Relaxed point defects in ZnSiN2 (Pna21)

Each is one defect in a periodic cell, named by the atoms that it adds and removes. Nearby atoms may have rearranged, and its site needn't be the most stable one. Unless it was free, the lattice is the bulk crystal's, which may come from another functional.

One interstitial Ar atom (ArN32Si16Zn16), loosely relaxed in r2SCAN:
65
Lattice="-5.2347 -6.2537 5.0218 5.2347 -6.2537 5.0218 -5.2347 6.2537 5.0218" pbc="T T T"
N -1.939 2.175 2.06
Zn -0.284 -0.776 2.519
N -0.259 -3.741 4.2
N -2.821 0.628 4.281
N -3.14 -2.181 4.613
N -0.518 -0.952 4.57
Zn -2.139 -3.995 4.942
Zn -4.793 -5.479 5.018
Si 0.397 -2.368 5.02
Si -4.841 -2.302 5.041
Zn -4.741 0.771 5
Zn -2.133 2.369 5.014
Si -4.863 3.856 4.957
Zn 0.417 -5.471 5.069
Zn 3.095 -3.879 5.072
Si -2.191 -0.765 5.062
N -2.474 -7.146 6.731
N -1.538 -4.872 6.685
N 0.294 -2.589 6.739
N -4.984 3.697 6.69
N 3.103 -6.882 6.82
N -5.065 -2.38 6.768
N -2.292 -0.441 6.76
N -4.549 -5.228 7.029
N 0.85 -5.396 7.055
N -4.654 0.951 7.06
N -7.315 2.16 7.051
N -2.022 2.276 7.059
Si -2.884 -5.645 7.435
Zn -0.456 -6.968 7.486
Si -0.199 -4.109 7.457
Ar -2.465 -2.933 7.476
Zn -0.429 -0.799 7.51
Zn -5.954 -0.679 7.541
Si -2.94 0.931 7.536
Si -5.636 2.339 7.507
Zn -3.159 -8.7 7.578
Zn 2.219 -8.562 7.559
Si 2.439 -5.497 7.579
Si -5.523 -3.857 7.553
Zn -3.772 -1.306 7.894
N -2.874 -5.636 9.194
N -0.298 -3.811 9.201
N -8.178 0.55 9.227
N -0.26 -9.978 9.306
N -5.452 -3.711 9.295
N -2.87 0.661 9.279
N -0.551 -7.177 9.541
N -8.434 -2.241 9.483
N -0.552 -0.974 9.532
N -3.167 -8.445 9.575
N -5.838 -0.953 9.585
N -3.236 -2.032 9.748
Si -2.232 -7.029 9.992
Zn -4.756 -5.463 10.02
Zn -2.188 -3.896 10.033
Si -7.53 -0.852 10.037
Si -4.872 -2.316 10.146
Si -2.176 -0.726 10.113
N -2.444 -6.853 11.715
N -4.927 -2.472 11.859
N -4.716 -5.269 12.068
Zn -3.055 -8.648 12.501
Si -3.068 -5.466 12.538
Si -5.606 -3.862 12.597

One interstitial Ar atom (ArN32Si16Zn16, charge +2), relaxed in r2SCAN:
65
Lattice="-5.2347 -6.2537 5.0218 5.2347 -6.2537 5.0218 -5.2347 6.2537 5.0218" pbc="T T T"
N -1.999 2.177 2.064
Zn -0.366 -0.788 2.549
N -0.264 -3.745 4.234
N -2.862 0.636 4.273
N -3.168 -2.159 4.598
N -0.54 -0.957 4.59
Zn -2.179 -3.937 4.758
Zn -4.803 -5.472 5.024
Zn 0.471 -5.463 5.024
Si 0.399 -2.36 5.037
Si -2.212 -0.752 5.044
Zn -4.755 0.771 5.044
Zn -2.147 2.368 5.019
Si -4.844 3.894 5.005
Zn 3.086 -3.873 5.071
Si -4.86 -2.309 5.054
N -4.932 3.74 6.742
N -2.301 -6.96 6.752
N 3.042 -6.882 6.806
N 0.312 -2.591 6.766
N -5.055 -2.407 6.786
N -2.29 -0.456 6.775
N -1.714 -4.718 6.863
N 0.737 -5.418 7.046
N -4.616 -5.247 7.053
N -4.647 0.963 7.079
N -7.292 2.174 7.063
N -2.023 2.28 7.06
Ar -2.353 -2.91 7.21
Zn 2.211 -8.565 7.545
Zn -0.399 -0.779 7.538
Zn -5.921 -0.66 7.531
Si -5.611 2.357 7.523
Zn -3.085 -8.634 7.57
Zn -0.378 -7.049 7.575
Si -3.038 -5.641 7.573
Si 2.372 -5.502 7.567
Si -0.138 -4.064 7.553
Si -5.58 -3.859 7.574
Si -2.948 0.934 7.555
Zn -3.757 -1.372 7.897
N -8.168 0.581 9.245
N -0.271 -9.978 9.313
N -2.921 -5.633 9.277
N -0.284 -3.782 9.253
N -5.483 -3.718 9.305
N -2.867 0.647 9.283
N -3.172 -8.43 9.571
N -0.564 -7.171 9.583
N -8.41 -2.197 9.554
N -0.543 -0.964 9.554
N -5.797 -0.933 9.583
N -3.207 -2.087 9.678
Si -2.242 -7.034 10.041
Zn -2.194 -3.882 10.041
Si -7.48 -0.807 10.016
Zn -4.81 -5.462 10.069
Si -4.864 -2.331 10.132
Si -2.175 -0.744 10.1
N -2.434 -6.861 11.756
N -4.912 -2.49 11.844
N -4.708 -5.274 12.092
Zn -3.035 -8.626 12.549
Si -3.055 -5.457 12.542
Si -5.599 -3.87 12.605

One interstitial Ar atom (ArN32Si16Zn16, charge -2), loosely relaxed in r2SCAN:
65
Lattice="-5.2347 -6.2537 5.0218 5.2347 -6.2537 5.0218 -5.2347 6.2537 5.0218" pbc="T T T"
N -2.019 2.26 2.026
Zn -0.451 -0.835 2.558
Zn -2.23 -3.628 3.471
N -0.228 -3.847 4.101
N -2.672 0.854 4.277
N -3.584 -1.473 4.55
N -0.634 -1.048 4.563
Zn -4.711 -5.436 5.022
Zn 0.484 -5.444 5.05
Zn 3.106 -3.907 5.032
Si 0.301 -2.464 4.996
Zn -4.701 0.643 5.014
Si -4.975 -2.193 5.069
Si -2.252 -0.633 5.063
Zn -2.089 2.495 5.12
Si -4.742 3.934 5.079
Ar -2.512 -3.617 5.656
N -6.91 1.598 6.722
N -2.347 -6.748 6.756
N 2.976 -6.717 6.78
N 0.203 -2.612 6.752
N -4.932 -2.446 6.8
N -2.186 -0.622 6.819
N -4.873 3.732 6.783
N -4.44 0.851 7.018
N -4.685 -5.264 7.078
N 0.602 -5.302 7.121
N -1.96 2.196 7.127
Si -5.419 2.198 7.386
Zn -2.998 -8.574 7.549
Zn -5.713 -0.72 7.509
Zn 1.951 -8.221 7.586
Zn -0.511 -6.956 7.599
Si 2.311 -5.364 7.591
Si -5.597 -3.851 7.557
Zn -0.341 -0.816 7.551
Si -2.841 0.772 7.582
Si -3.071 -5.492 7.726
Si -0.345 -3.944 7.728
Zn -3.07 -2.24 7.695
N -2.043 -4.119 7.91
N -8.16 0.555 9.118
N -0.22 -9.937 9.315
N -5.461 -3.662 9.278
N -2.823 0.626 9.306
N -3.205 -5.854 9.383
N 0.025 -3.76 9.38
N -3.262 -8.576 9.563
N -0.814 -7.186 9.578
N -8.323 -2.108 9.637
N -0.5 -0.96 9.605
N -5.762 -0.871 9.56
N -3.157 -2.106 9.706
Zn -2.141 -3.96 9.961
Si -7.432 -0.677 10.037
Si -2.428 -7.161 10.089
Zn -4.967 -5.473 10.076
Si -4.844 -2.264 10.078
Si -2.165 -0.745 10.112
N -2.449 -7.127 11.801
N -5.082 -2.401 11.773
N -4.643 -5.274 12.056
Si -2.964 -5.633 12.425
Si -5.513 -3.853 12.6
Zn -3.141 -8.704 12.651

One interstitial Ar atom (ArN32Si16Zn16, charge -1, atomic moments summing to 0.7 μB), loosely relaxed in r2SCAN:
65
Lattice="-5.2347 -6.2537 5.0218 5.2347 -6.2537 5.0218 -5.2347 6.2537 5.0218" pbc="T T T"
N -1.96 2.177 2.073
Zn -0.292 -0.755 2.52
N -0.25 -3.739 4.194
N -2.825 0.623 4.264
N -3.131 -2.183 4.595
N -0.505 -0.957 4.553
Zn -2.134 -3.994 4.943
Zn -4.803 -5.479 5.023
Zn 0.435 -5.497 5.026
Si 0.407 -2.369 5.017
Si -4.836 -2.322 5.023
Si -2.179 -0.765 5.046
Zn -4.741 0.775 4.979
Zn -2.136 2.355 5.028
Si -4.874 3.864 4.957
Zn 3.116 -3.876 5.079
N -1.565 -4.856 6.699
N 0.303 -2.589 6.735
N -5.083 -2.451 6.709
N -2.235 -0.427 6.719
N -5.001 3.754 6.692
N -2.499 -7.144 6.765
N 3.097 -6.869 6.82
N 0.828 -5.398 7.038
N -4.56 -5.241 7.04
N -4.649 1.074 6.969
N -7.315 2.165 7.073
N -2.036 2.243 7.071
Si -0.21 -4.106 7.448
Zn 2.204 -8.559 7.535
Zn -0.471 -6.981 7.468
Si -2.897 -5.641 7.455
Si -5.536 -3.864 7.542
Ar -2.476 -2.904 7.488
Zn -0.424 -0.798 7.503
Si -2.98 0.876 7.539
Si -5.635 2.379 7.491
Zn -3.158 -8.725 7.582
Si 2.418 -5.495 7.569
Zn -5.881 -0.636 7.568
Zn -3.796 -1.314 7.901
N -2.868 -5.635 9.214
N -0.302 -3.8 9.188
N -8.185 0.544 9.243
N -0.251 -9.993 9.281
N -5.454 -3.714 9.288
N -2.838 0.683 9.302
N -0.542 -7.183 9.524
N -8.443 -2.244 9.499
N -0.556 -0.97 9.523
N -3.155 -8.439 9.586
N -5.876 -0.962 9.663
N -3.206 -2.079 9.818
Si -2.212 -7.03 10.007
Zn -4.755 -5.463 10.022
Zn -2.186 -3.893 10.049
Si -4.871 -2.316 10.143
Si -7.548 -0.858 10.072
Si -2.181 -0.731 10.113
N -2.397 -6.852 11.736
N -4.947 -2.489 11.857
N -4.694 -5.278 12.063
Zn -3.039 -8.634 12.512
Si -3.049 -5.47 12.551
Si -5.617 -3.886 12.584

One interstitial Ar atom (ArN32Si16Zn16, charge +1, atomic moments summing to 0.8 μB), relaxed in r2SCAN:
65
Lattice="-5.2347 -6.2537 5.0218 5.2347 -6.2537 5.0218 -5.2347 6.2537 5.0218" pbc="T T T"
N -2.033 2.186 2.082
Zn -0.476 -0.767 2.534
N -0.323 -3.571 4.284
N -2.941 0.638 4.346
N -3.141 -2.147 4.577
N -0.597 -0.843 4.577
N -3.395 3.962 4.56
Ar -0.171 -6.078 4.916
Zn -4.805 -5.511 5.016
Zn -2.19 -3.918 5.04
Si -4.79 -2.334 5.038
Si 0.319 -2.191 5.057
Si -2.25 -0.743 5.096
Zn -4.835 0.813 5.077
Zn -2.202 2.347 5.055
Si -5.012 3.873 5.088
Zn 1.15 -4.449 5.403
N -2.327 -6.927 6.744
N 2.852 -6.843 6.817
N -4.917 -2.565 6.756
N 0.245 -2.469 6.797
N -2.354 -0.599 6.827
N -5.005 3.751 6.812
N -4.664 -5.352 7.03
N -2.071 -4.098 7.061
N -7.323 2.172 7.119
N -2.062 2.203 7.082
N 0.608 -5.18 7.23
N -4.703 0.949 7.155
Zn -5.697 -0.845 7.406
Si -2.999 -5.508 7.519
Si -5.58 -3.967 7.543
Zn -3.104 -8.612 7.564
Zn 2.167 -8.589 7.563
Zn -0.426 -7.015 7.558
Si -0.443 -3.862 7.622
Zn -3.055 -2.351 7.556
Zn -0.476 -0.749 7.607
Si -3.004 0.817 7.592
Si -5.65 2.366 7.602
Si 2.25 -5.45 7.655
N -0.175 -9.984 9.252
N -2.897 -5.663 9.255
N -5.478 -3.942 9.282
N -6.238 -1.673 9.301
N -8.146 0.537 9.29
N -2.782 0.732 9.319
N -0.453 -3.757 9.351
N -3.203 -8.423 9.608
N -0.55 -7.214 9.596
N -3.274 -2.111 9.577
N -0.642 -0.959 9.621
Si -4.889 -2.529 10.042
Si -7.688 -0.955 10.046
Zn -1.911 -10.049 10.075
Si -2.229 -7.033 10.054
Zn -4.735 -5.538 10.112
Zn -2.288 -3.911 10.095
Si -2.295 -0.734 10.102
N -2.355 -6.873 11.778
N -4.958 -2.508 11.771
N -4.682 -5.311 12.114
Zn -3.079 -8.594 12.588
Si -3.013 -5.492 12.588
Si -5.616 -3.905 12.556
